Relaxed structures: P-3m1 MgI2(0001) on P-3m1 SrZn2As2(0001)

7 cells of MgI2(0001) on 7 of SrZn2As2(0001), with [5-1-40] along [5-4-10]; the film is strained by +1.1% and +1.1% in the plane and −0.4% along its normal. The learned potential PET-MAD placed the film on the substrate, for up to three pairs of terminations. DFT then relaxed up to 6 Å on each side of the interface, with the rest of the substrate held and the rest of the film rigid, and the same atoms of each slab alone.

The interface (56 As, 42 I, 21 Mg, 28 Sr and 56 Zn atoms), relaxed in r2SCAN+rVV10:
203
Lattice="-2.1011 10.9177 0 -8.4045 -7.2785 0 0 0 60.48" pbc="T T F"
Zn -8.405 -2.426 6.8
Zn -4.203 -2.426 6.8
Zn -6.304 1.214 6.8
Zn -2.102 1.214 6.8
Zn -8.405 4.853 6.8
Zn -4.203 4.853 6.8
Zn -2.102 8.492 6.8
As -8.407 -4.853 7.148
As -6.306 -1.214 7.148
As -2.104 -1.214 7.148
As -8.407 2.426 7.148
As -4.205 2.425 7.148
As -6.306 6.065 7.148
As -2.104 6.065 7.148
Sr -8.404 -7.275 9.254
Sr -6.303 -3.635 9.254
Sr -8.404 0.004 9.254
Sr -4.202 0.004 9.254
Sr -6.303 3.643 9.254
Sr -2.101 3.643 9.254
Sr -4.202 7.282 9.254
As -8.405 -2.426 11.225
As -4.202 -2.426 11.225
As -6.303 1.213 11.225
As -2.101 1.213 11.225
As -8.405 4.852 11.225
As -4.202 4.852 11.225
As -2.101 8.492 11.225
Zn -8.405 -4.852 11.945
Zn -6.303 -1.213 11.945
Zn -2.101 -1.213 11.945
Zn -8.405 2.426 11.945
Zn -4.202 2.426 11.945
Zn -6.303 6.065 11.945
Zn -2.101 6.065 11.945
Zn -8.405 -2.426 13.814
Zn -4.202 -2.426 13.814
Zn -6.303 1.213 13.814
Zn -2.101 1.213 13.814
Zn -8.405 4.852 13.814
Zn -4.202 4.852 13.814
Zn -2.101 8.492 13.814
As -8.405 -4.852 14.534
As -6.303 -1.213 14.534
As -2.101 -1.213 14.534
As -8.405 2.426 14.534
As -4.202 2.426 14.534
As -6.303 6.065 14.534
As -2.101 6.065 14.534
Sr -6.303 -3.639 16.503
Sr -8.405 0 16.503
Sr -4.202 0 16.503
Sr 0 0 16.503
Sr -6.303 3.639 16.503
Sr -2.101 3.639 16.503
Sr -4.202 7.279 16.503
As -8.405 -2.426 18.472
As -4.202 -2.426 18.472
As -6.303 1.213 18.472
As -2.101 1.213 18.472
As -8.405 4.852 18.472
As -4.202 4.852 18.472
As -2.101 8.492 18.472
Zn -8.405 -4.852 19.192
Zn -6.303 -1.213 19.192
Zn -2.101 -1.213 19.192
Zn -8.405 2.426 19.192
Zn -4.202 2.426 19.192
Zn -6.303 6.065 19.192
Zn -2.101 6.065 19.192
Zn -8.405 -2.426 21.061
Zn -4.202 -2.426 21.061
Zn -6.303 1.213 21.061
Zn -2.101 1.213 21.061
Zn -8.405 4.852 21.061
Zn -4.202 4.852 21.061
Zn -2.101 8.492 21.061
As -8.405 -4.852 21.781
As -6.303 -1.213 21.781
As -2.101 -1.213 21.781
As -8.405 2.426 21.781
As -4.202 2.426 21.781
As -6.303 6.065 21.781
As -2.101 6.065 21.781
Sr -6.303 -3.639 23.75
Sr -8.405 0 23.75
Sr -4.202 0 23.75
Sr 0 0 23.75
Sr -6.303 3.639 23.75
Sr -2.101 3.639 23.75
Sr -4.202 7.279 23.75
As -8.405 -2.426 25.719
As -4.202 -2.426 25.719
As -6.303 1.213 25.719
As -2.101 1.213 25.719
As -8.405 4.852 25.719
As -4.202 4.852 25.719
As -2.101 8.492 25.719
Zn -8.405 -4.852 26.439
Zn -6.303 -1.213 26.439
Zn -2.101 -1.213 26.439
Zn -8.405 2.426 26.439
Zn -4.202 2.426 26.439
Zn -6.303 6.065 26.439
Zn -2.101 6.065 26.439
Zn -8.405 -2.426 28.307
Zn -4.202 -2.426 28.307
Zn -6.303 1.213 28.307
Zn -2.101 1.213 28.307
Zn -8.405 4.852 28.307
Zn -4.202 4.852 28.307
Zn -2.101 8.492 28.307
As -8.403 -4.855 29.024
As -6.303 -1.214 29.024
As -2.099 -1.212 29.024
As -8.407 2.426 29.024
As -4.203 2.426 29.024
As -6.303 6.065 29.024
As -2.1 6.063 29.024
Sr -6.307 -3.641 30.976
Sr -8.404 0 30.974
Sr -4.202 -0.001 30.975
Sr -0.002 0 30.992
Sr -6.315 3.636 30.975
Sr -2.096 3.63 30.976
Sr -4.2 7.286 30.974
As -4.207 4.849 33.023
As -8.404 -2.437 33.075
As -4.198 -2.419 33.071
As -6.315 1.212 33.077
As -2.113 1.201 33.08
As -8.411 4.864 33.076
As -2.089 8.485 33.074
Zn -6.304 -1.216 33.439
Zn -4.208 2.42 33.43
Zn -6.304 6.068 33.426
Zn -2.098 6.058 33.425
Zn -8.414 -4.858 33.478
Zn -2.094 -1.223 33.472
Zn -8.402 2.432 33.471
I -5.317 -3.463 36.821
I -8.621 -0.823 36.819
I -4.691 0.722 36.816
I -0.779 2.296 36.803
I -8.01 3.284 36.81
I -3.544 9.052 36.812
I -4.105 4.88 36.885
Mg -10.413 3.665 38.448
Mg -7.707 -3.091 38.458
Mg -3.814 -1.532 38.462
Mg -7.111 1.061 38.46
Mg -3.212 2.62 38.488
Mg -6.513 5.228 38.494
Mg -2.602 6.784 38.493
I -6.812 -5.363 40.119
I -6.209 -1.188 40.113
I -2.296 0.382 40.118
I -9.527 1.419 40.12
I -5.623 2.962 40.134
I -1.689 4.522 40.132
I -5.012 7.147 40.135
I -5.31 -3.44 43.649
I -8.612 -0.84 43.649
I -4.71 0.719 43.649
I -0.807 2.279 43.649
I -8.011 3.319 43.649
I -4.109 4.879 43.649
I -3.509 9.038 43.649
Mg -7.711 -3.092 45.3
Mg -3.809 -1.533 45.3
Mg -7.11 1.067 45.3
Mg -3.208 2.627 45.3
Mg -10.412 3.666 45.3
Mg -6.51 5.226 45.3
Mg -2.608 6.786 45.3
I -6.811 -5.345 46.952
I -6.211 -1.186 46.952
I -2.309 0.373 46.952
I -9.513 1.413 46.952
I -5.611 2.973 46.952
I -1.709 4.532 46.952
I -5.01 7.132 46.952
I -5.315 -3.444 50.471
I -8.617 -0.845 50.471
I -4.715 0.715 50.471
I -0.812 2.275 50.471
I -8.016 3.314 50.471
I -4.114 4.874 50.471
I -3.514 9.033 50.471
Mg -7.716 -3.098 52.115
Mg -3.814 -1.538 52.115
Mg -7.116 1.061 52.115
Mg -3.213 2.621 52.115
Mg -10.417 3.661 52.115
Mg -6.515 5.22 52.115
Mg -2.613 6.78 52.115
I -6.815 -5.35 53.753
I -6.215 -1.191 53.753
I -2.313 0.369 53.753
I -9.517 1.409 53.753
I -5.614 2.968 53.753
I -1.712 4.528 53.753
I -5.014 7.128 53.753

The strained slab of P-3m1 MgI2(0001) alone (42 I and 21 Mg atoms), relaxed in r2SCAN+rVV10:
63
Lattice="-2.1011 10.9177 0 -8.4045 -7.2785 0 0 0 30.24" pbc="T T F"
I -5.311 -3.439 6.667
I -8.612 -0.837 6.667
I -4.711 0.721 6.668
I -0.808 2.279 6.666
I -8.01 3.322 6.668
I -4.108 4.879 6.665
I -3.51 9.039 6.667
Mg -7.712 -3.091 8.306
Mg -3.809 -1.532 8.307
Mg -7.111 1.069 8.307
Mg -3.208 2.627 8.307
Mg -10.412 3.666 8.306
Mg -6.507 5.228 8.307
Mg -2.609 6.787 8.307
I -6.81 -5.346 9.952
I -6.211 -1.186 9.954
I -2.308 0.372 9.953
I -9.513 1.412 9.954
I -5.609 2.973 9.954
I -1.709 4.532 9.955
I -5.01 7.133 9.957
I -5.309 -3.436 13.471
I -8.611 -0.837 13.471
I -4.709 0.723 13.471
I -0.807 2.282 13.471
I -8.011 3.322 13.471
I -4.108 4.882 13.471
I -3.508 9.041 13.471
Mg -7.71 -3.089 15.122
Mg -3.808 -1.529 15.122
Mg -7.109 1.07 15.122
Mg -3.208 2.63 15.122
Mg -10.411 3.67 15.122
Mg -6.509 5.229 15.122
Mg -2.607 6.789 15.122
I -6.811 -5.342 16.773
I -6.21 -1.183 16.773
I -2.308 0.377 16.773
I -9.512 1.416 16.773
I -5.61 2.976 16.773
I -1.708 4.536 16.773
I -5.01 7.135 16.773
I -5.314 -3.441 20.292
I -8.616 -0.841 20.292
I -4.714 0.718 20.292
I -0.812 2.278 20.292
I -8.015 3.318 20.292
I -4.113 4.877 20.292
I -3.513 9.037 20.292
Mg -7.715 -3.095 21.937
Mg -3.813 -1.535 21.937
Mg -7.115 1.065 21.937
Mg -3.213 2.624 21.937
Mg -10.417 3.664 21.937
Mg -6.514 5.224 21.937
Mg -2.612 6.783 21.937
I -6.814 -5.346 23.575
I -6.214 -1.187 23.575
I -2.312 0.372 23.575
I -9.516 1.412 23.575
I -5.614 2.972 23.575
I -1.711 4.531 23.575
I -5.013 7.131 23.575
